Relaxed surfaces of AgZnF3 (Pm-3m)

Miller indices refer to the conventional cell with roughly a = 4.1 Å. A slab's termination, or an adsorbate's site, needn't be the most stable one. Unless it was free, the lattice is the bulk crystal's, which may come from another functional.

A (110) slab (6 Ag, 18 F and 6 Zn atoms), relaxed in r2SCAN+rVV10 with the first 12 atoms held:
30
Lattice="3.9643 0 0 0 5.6064 0 0 0 31.2192" pbc="T T F"
F 1.982 1.402 12.806
F 1.982 4.205 12.806
F 0 0 14.208
Zn 1.982 0 14.208
Ag 0 2.803 14.208
F 1.982 1.402 15.61
F 1.982 4.205 15.61
Ag 0 0 17.011
F 0 2.803 17.011
Zn 1.982 2.803 17.011
F 1.982 1.402 18.413
F 1.982 4.205 18.413
F 1.982 1.559 7.698
F 0 5.18 8.421
Ag 0 2.555 8.512
Zn 1.982 5.507 8.656
F 1.982 3.745 9.606
F 1.982 0.88 10.375
Zn 1.982 2.73 11.327
F 0 2.87 11.398
Ag 0 5.533 11.565
Ag 0 2.73 19.655
F 0 0.066 19.821
Zn 1.982 5.533 19.892
F 1.982 3.683 20.844
F 1.982 0.942 21.613
Zn 1.982 2.704 22.563
Ag 0 5.358 22.707
F 0 2.377 22.799
F 1.982 4.363 23.521

A (100) slab (8 Ag, 24 F and 8 Zn atoms), relaxed in r2SCAN+rVV10 with the first 16 atoms held:
40
Lattice="3.9643 0 0 0 7.9287 0 0 0 30.2573" pbc="T T F"
F 1.982 0 13.147
F 0 1.982 13.147
Zn 1.982 1.982 13.147
F 1.982 3.964 13.147
F 0 5.947 13.147
Zn 1.982 5.947 13.147
Ag 0 0 15.129
F 1.982 1.982 15.129
Ag 0 3.964 15.129
F 1.982 5.947 15.129
F 1.982 0 17.111
F 0 1.982 17.111
Zn 1.982 1.982 17.111
F 1.982 3.964 17.111
F 0 5.947 17.111
Zn 1.982 5.947 17.111
F 1.982 6.577 7.301
Ag 0 7.692 7.565
F 0 1.783 8.783
F 1.982 3.854 8.871
Zn 1.982 5.804 9.104
Zn 1.982 1.984 9.239
F 0 5.907 9.376
F 1.982 0.052 9.639
F 1.982 5.714 11.146
F 1.982 2.299 11.161
Ag 0 4.014 11.233
Ag 0 7.741 11.185
Ag 0 0.049 19.025
F 1.982 1.749 19.112
Ag 0 3.776 19.072
F 1.982 6.263 19.096
F 1.982 4.016 20.618
F 0 1.943 20.881
Zn 1.982 5.949 21.018
Zn 1.982 1.839 21.154
F 1.982 7.818 21.386
F 0 5.747 21.474
Ag 0 3.728 22.692
F 1.982 2.613 22.957

A (211) slab (7 Ag, 21 F and 7 Zn atoms), relaxed in r2SCAN+rVV10 with the first 13 atoms held:
35
Lattice="5.6064 0 0 0 6.8664 0 0 0 25.729" pbc="T T F"
Zn 0 1.144 11.246
Ag 0 4.578 11.246
F 2.803 4.578 11.246
F 1.402 0 12.055
F 4.205 0 12.055
F 0 2.289 12.865
Ag 2.803 2.289 12.865
Zn 2.803 5.722 12.865
F 1.402 4.578 13.674
F 4.205 4.578 13.674
Ag 0 0 14.483
F 2.803 0 14.483
Zn 0 3.433 14.483
F 0.092 6.862 6.94
Ag 5.529 1.919 8.135
Zn 5.487 5.506 8.14
F 3.042 1.852 8.322
F 3.726 4.875 8.617
F 0.972 4.028 8.664
Zn 2.795 3.363 9.538
F 0.109 6.645 9.747
Ag 2.802 0.042 9.798
F 4.53 2.6 10.397
F 1.65 2.185 10.658
F 1.65 2.392 15.071
F 4.53 1.978 15.332
Ag 2.802 4.536 15.931
F 0.109 4.799 15.982
Zn 2.795 1.214 16.191
F 0.972 0.549 17.065
F 3.726 6.569 17.112
F 3.042 2.726 17.407
Ag 5.529 2.658 17.594
Zn 5.487 5.938 17.589
F 0.092 4.582 18.789

A (210) slab (6 Ag, 18 F and 6 Zn atoms), relaxed in r2SCAN+rVV10 with the first 10 atoms held:
30
Lattice="3.9643 0 0 0 8.8645 0 0 0 24.151" pbc="T T F"
Ag 0 1.773 10.746
F 1.982 6.205 10.746
F 1.982 0 11.632
F 0 4.432 11.632
Zn 1.982 4.432 11.632
F 1.982 2.659 12.519
Ag 0 7.092 12.519
F 0 0.886 13.405
Zn 1.982 0.886 13.405
F 1.982 5.319 13.405
F 1.982 1.953 7.235
F 1.982 5.499 7.539
Ag 0 0.964 7.792
Ag 0 6.546 7.814
F 1.982 8.196 8.034
Zn 1.982 3.666 8.143
F 0 3.689 8.221
Zn 1.982 7.925 9.922
F 0 8.28 9.924
F 1.982 3.065 10.039
F 1.982 7.839 13.99
Ag 0 3.789 14.076
F 0 6.082 15.104
Zn 1.982 6.243 15.263
F 1.982 1.33 15.403
F 1.982 4.28 15.885
Ag 0 8.602 15.923
F 1.982 7.554 16.695
Zn 1.982 2.632 16.773
F 0 2.46 17.209

A (110) slab (8 Ag, 24 F and 8 Zn atoms), relaxed in r2SCAN+rVV10 with the first 12 atoms held:
40
Lattice="3.9643 0 0 0 5.6064 0 0 0 36.8257" pbc="T T F"
F 1.982 1.402 15.61
F 1.982 4.205 15.61
Ag 0 0 17.011
F 0 2.803 17.011
Zn 1.982 2.803 17.011
F 1.982 1.402 18.413
F 1.982 4.205 18.413
F 0 0 19.814
Zn 1.982 0 19.814
Ag 0 2.803 19.814
F 1.982 1.402 21.216
F 1.982 4.205 21.216
F 1.982 1.658 7.774
Ag 0 2.665 8.583
F 0 5.334 8.553
Zn 1.982 0.022 8.752
F 1.982 3.84 9.624
F 1.982 0.989 10.501
Zn 1.982 2.828 11.378
F 0 2.855 11.386
Ag 0 5.593 11.484
F 1.982 4.526 12.511
F 1.982 1.798 13.103
Zn 1.982 0.049 14.166
F 0 5.515 14.194
Ag 0 2.832 14.289
Ag 0 0.029 22.537
F 0 2.711 22.631
Zn 1.982 2.852 22.66
F 1.982 4.601 23.723
F 1.982 1.723 24.315
Ag 0 2.79 25.341
Zn 1.982 0.025 25.447
F 0 0.051 25.44
F 1.982 3.792 26.325
F 1.982 1.037 27.202
Zn 1.982 2.825 28.073
Ag 0 5.469 28.243
F 0 2.531 28.273
F 1.982 4.462 29.052

A (211) slab (11 Ag, 33 F and 11 Zn atoms), relaxed in r2SCAN+rVV10 with the first 17 atoms held:
55
Lattice="5.6064 0 0 0 6.8664 0 0 0 32.2028" pbc="T T F"
F 1.402 4.578 13.674
F 4.205 4.578 13.674
Ag 0 0 14.483
F 2.803 0 14.483
Zn 0 3.433 14.483
F 1.402 2.289 15.292
F 4.205 2.289 15.292
Zn 2.803 1.144 16.101
F 0 4.578 16.101
Ag 2.803 4.578 16.101
F 1.402 0 16.911
F 4.205 0 16.911
Ag 0 2.289 17.72
F 2.803 2.289 17.72
Zn 0 5.722 17.72
F 1.402 4.578 18.529
F 4.205 4.578 18.529
F 0.238 6.842 7.052
Ag 5.554 1.908 8.178
Zn 5.534 5.468 8.221
F 3.072 1.81 8.375
F 3.784 4.763 8.521
F 1.024 3.97 8.691
Zn 2.813 3.328 9.569
Ag 2.757 6.813 9.648
F 0.1 6.635 9.824
F 4.599 2.727 10.431
F 1.733 2.127 10.81
F 2.65 4.761 11.032
Zn 5.601 1.182 11.262
Ag 0.082 4.57 11.421
F 3.893 0.254 11.89
F 1.059 6.707 12.306
Zn 2.785 5.749 12.815
F 5.518 2.221 12.936
Ag 2.809 2.297 13.005
Ag 2.809 6.858 19.198
F 5.518 0.068 19.267
Zn 2.785 3.406 19.388
F 1.059 2.448 19.896
F 3.893 2.034 20.313
Ag 0.082 4.586 20.781
Zn 5.601 1.107 20.94
F 2.65 4.395 21.171
F 1.733 0.162 21.393
F 4.599 6.428 21.772
F 0.1 2.52 22.379
Ag 2.757 2.342 22.555
Zn 2.813 5.828 22.633
F 1.024 5.185 23.512
F 3.784 4.392 23.682
F 3.072 0.479 23.828
Ag 5.554 0.381 24.025
Zn 5.534 3.688 23.982
F 0.238 2.314 25.151

A (210) slab (9 Ag, 27 F and 9 Zn atoms), relaxed in r2SCAN+rVV10 with the first 15 atoms held:
45
Lattice="3.9643 0 0 0 8.8645 0 0 0 29.4697" pbc="T T F"
F 1.982 2.659 12.519
Ag 0 7.092 12.519
F 0 0.886 13.405
Zn 1.982 0.886 13.405
F 1.982 5.319 13.405
Ag 0 3.546 14.292
F 1.982 7.978 14.292
F 1.982 1.773 15.178
F 0 6.205 15.178
Zn 1.982 6.205 15.178
Ag 0 0 16.065
F 1.982 4.432 16.065
F 0 2.659 16.951
Zn 1.982 2.659 16.951
F 1.982 7.092 16.951
F 1.982 2.023 7.233
F 1.982 5.592 7.518
Ag 0 6.652 7.748
Ag 0 1.055 7.858
F 1.982 8.277 8.012
Zn 1.982 3.751 8.094
F 0 3.789 8.18
Zn 1.982 7.963 9.895
F 0 8.251 9.917
F 1.982 3.149 9.996
Ag 0 1.907 10.84
F 1.982 6.282 10.818
F 1.982 0.193 11.509
Zn 1.982 4.434 11.577
F 0 4.456 11.709
F 1.982 0.813 17.83
Ag 0 5.249 17.85
F 1.982 3.32 18.809
Zn 1.982 7.895 18.766
F 0 8.161 18.902
F 1.982 5.96 19.255
Ag 0 1.844 19.436
F 0 4.249 20.361
Zn 1.982 4.363 20.586
F 1.982 8.295 20.788
F 1.982 2.468 21.348
Ag 0 6.749 21.297
F 1.982 5.683 22.001
Zn 1.982 0.77 22.12
F 0 0.569 22.55
